Relaxed structures: Ba2InSbO6

In Ba2InSbO6, every Sb atom was replaced by P or As. Each began in the structure of Ba2InSbO6, and the atoms and the lattice relaxed within its symmetry.

Ba2InSbO6 (Fm-3m), relaxed in LDA (Quantum ESPRESSO):
{"group": "Fm-3m", "cell": {"a": 8.202}, "sites": [["Ba", "8c", 0.25, 0.25, 0.25], ["In", "4a", 0, 0, 0], ["O", "24e", 0, 0, 0.2583], ["Sb", "4b", 0, 0, 0.5]]}

Ba2InSbO6 (Fm-3m), relaxed in OFR2 (VASP):
{"group": "Fm-3m", "cell": {"a": 8.278}, "sites": [["Ba", "8c", 0.25, 0.25, 0.25], ["In", "4a", 0, 0, 0], ["O", "24e", 0, 0, 0.259], ["Sb", "4b", 0, 0, 0.5]]}

Ba2InSbO6 (Fm-3m), relaxed in LAK (VASP):
{"group": "Fm-3m", "cell": {"a": 8.356}, "sites": [["Ba", "8c", 0.25, 0.25, 0.25], ["In", "4a", 0, 0, 0], ["O", "24e", 0, 0, 0.2609], ["Sb", "4b", 0, 0, 0.5]]}

Ba2InSbO6 (Fm-3m), relaxed in HSE06 (our DFT code):
{"group": "Fm-3m", "cell": {"a": 8.274}, "sites": [["Ba", "8c", 0.25, 0.25, 0.25], ["In", "4a", 0, 0, 0], ["O", "24e", 0, 0, 0.2603], ["Sb", "4b", 0, 0, 0.5]]}

Ba2InSbO6 (Fm-3m), relaxed in HISS+SOC (our DFT code):
{"group": "Fm-3m", "cell": {"a": 8.224}, "sites": [["Ba", "8c", 0.25, 0.25, 0.25], ["In", "4a", 0, 0, 0], ["O", "24e", 0, 0, 0.2606], ["Sb", "4b", 0, 0, 0.5]]}

Ba2InPO6 (Fm-3m), relaxed in PBEsol (our DFT code):
{"group": "Fm-3m", "cell": {"a": 7.875}, "sites": [["Ba", "8c", 0.25, 0.25, 0.25], ["In", "4a", 0, 0, 0], ["O", "24e", 0, 0, 0.277], ["P", "4b", 0, 0, 0.5]]}

Ba2InPO6 (Fm-3m), relaxed in LDA (Quantum ESPRESSO):
{"group": "Fm-3m", "cell": {"a": 7.815}, "sites": [["Ba", "8c", 0.25, 0.25, 0.25], ["In", "4a", 0, 0, 0], ["O", "24e", 0, 0, 0.2766], ["P", "4b", 0, 0, 0.5]]}

Ba2InPO6 (Fm-3m), relaxed in OFR2 (VASP):
{"group": "Fm-3m", "cell": {"a": 7.894}, "sites": [["Ba", "8c", 0.25, 0.25, 0.25], ["In", "4a", 0, 0, 0], ["O", "24e", 0, 0, 0.2765], ["P", "4b", 0, 0, 0.5]]}

Ba2InPO6 (Fm-3m), relaxed in LAK (VASP):
{"group": "Fm-3m", "cell": {"a": 7.976}, "sites": [["Ba", "8c", 0.25, 0.25, 0.25], ["In", "4a", 0, 0, 0], ["O", "24e", 0, 0, 0.2785], ["P", "4b", 0, 0, 0.5]]}

Ba2InPO6 (Fm-3m), relaxed in HISS+SOC (our DFT code):
{"group": "Fm-3m", "cell": {"a": 7.839}, "sites": [["Ba", "8c", 0.25, 0.25, 0.25], ["In", "4a", 0, 0, 0], ["O", "24e", 0, 0, 0.2781], ["P", "4b", 0, 0, 0.5]]}

Ba2InAsO6 (Fm-3m), relaxed in PBEsol (our DFT code):
{"group": "Fm-3m", "cell": {"a": 8.051}, "sites": [["As", "4b", 0, 0, 0.5], ["Ba", "8c", 0.25, 0.25, 0.25], ["In", "4a", 0, 0, 0], ["O", "24e", 0, 0, 0.268]]}

Ba2InAsO6 (Fm-3m), relaxed in LDA (Quantum ESPRESSO):
{"group": "Fm-3m", "cell": {"a": 8.0}, "sites": [["As", "4b", 0, 0, 0.5], ["Ba", "8c", 0.25, 0.25, 0.25], ["In", "4a", 0, 0, 0], ["O", "24e", 0, 0, 0.2665]]}

Ba2InAsO6 (Fm-3m), relaxed in OFR2 (VASP):
{"group": "Fm-3m", "cell": {"a": 8.067}, "sites": [["As", "4b", 0, 0, 0.5], ["Ba", "8c", 0.25, 0.25, 0.25], ["In", "4a", 0, 0, 0], ["O", "24e", 0, 0, 0.2676]]}

Ba2InAsO6 (Fm-3m), relaxed in LAK (VASP):
{"group": "Fm-3m", "cell": {"a": 8.15}, "sites": [["As", "4b", 0, 0, 0.5], ["Ba", "8c", 0.25, 0.25, 0.25], ["In", "4a", 0, 0, 0], ["O", "24e", 0, 0, 0.2694]]}

Ba2InAsO6 (Fm-3m), relaxed in HSE06 (our DFT code):
{"group": "Fm-3m", "cell": {"a": 8.051}, "sites": [["As", "4b", 0, 0, 0.5], ["Ba", "8c", 0.25, 0.25, 0.25], ["In", "4a", 0, 0, 0], ["O", "24e", 0, 0, 0.2694]]}

Ba2InAsO6 (Fm-3m), relaxed in HISS+SOC (our DFT code):
{"group": "Fm-3m", "cell": {"a": 8.004}, "sites": [["As", "4b", 0, 0, 0.5], ["Ba", "8c", 0.25, 0.25, 0.25], ["In", "4a", 0, 0, 0], ["O", "24e", 0, 0, 0.2698]]}

Ba2InPO6 (Fm-3m), held on the lattice of Ba2InSbO6, relaxed in r2SCAN (our DFT code):
{"group": "Fm-3m", "cell": {"a": 8.291}, "sites": [["Ba", "8c", 0.25, 0.25, 0.25], ["In", "4a", 0, 0, 0], ["O", "24e", 0, 0, 0.2808], ["P", "4b", 0, 0, 0.5]]}

Ba2InPO6 (Fm-3m), held on the lattice of Ba2InSbO6, relaxed in PBEsol (our DFT code):
{"group": "Fm-3m", "cell": {"a": 8.269}, "sites": [["Ba", "8c", 0.25, 0.25, 0.25], ["In", "4a", 0, 0, 0], ["O", "24e", 0, 0, 0.2805], ["P", "4b", 0, 0, 0.5]]}

Ba2InPO6 (Fm-3m), held on the lattice of Ba2InSbO6, relaxed in LDA (Quantum ESPRESSO):
{"group": "Fm-3m", "cell": {"a": 8.202}, "sites": [["Ba", "8c", 0.25, 0.25, 0.25], ["In", "4a", 0, 0, 0], ["O", "24e", 0, 0, 0.28], ["P", "4b", 0, 0, 0.5]]}

Ba2InPO6 (Fm-3m), held on the lattice of Ba2InSbO6, relaxed in OFR2 (VASP):
{"group": "Fm-3m", "cell": {"a": 8.278}, "sites": [["Ba", "8c", 0.25, 0.25, 0.25], ["In", "4a", 0, 0, 0], ["O", "24e", 0, 0, 0.2794], ["P", "4b", 0, 0, 0.5]]}

Ba2InPO6 (Fm-3m), held on the lattice of Ba2InSbO6, relaxed in LAK (VASP):
{"group": "Fm-3m", "cell": {"a": 8.356}, "sites": [["Ba", "8c", 0.25, 0.25, 0.25], ["In", "4a", 0, 0, 0], ["O", "24e", 0, 0, 0.2816], ["P", "4b", 0, 0, 0.5]]}

Ba2InPO6 (Fm-3m), held on the lattice of Ba2InSbO6, relaxed in HSE06 (our DFT code):
{"group": "Fm-3m", "cell": {"a": 8.274}, "sites": [["Ba", "8c", 0.25, 0.25, 0.25], ["In", "4a", 0, 0, 0], ["O", "24e", 0, 0, 0.2813], ["P", "4b", 0, 0, 0.5]]}

Ba2InPO6 (Fm-3m), held on the lattice of Ba2InSbO6, relaxed in HISS+SOC (our DFT code):
{"group": "Fm-3m", "cell": {"a": 8.225}, "sites": [["Ba", "8c", 0.25, 0.25, 0.25], ["In", "4a", 0, 0, 0], ["O", "24e", 0, 0, 0.2814], ["P", "4b", 0, 0, 0.5]]}
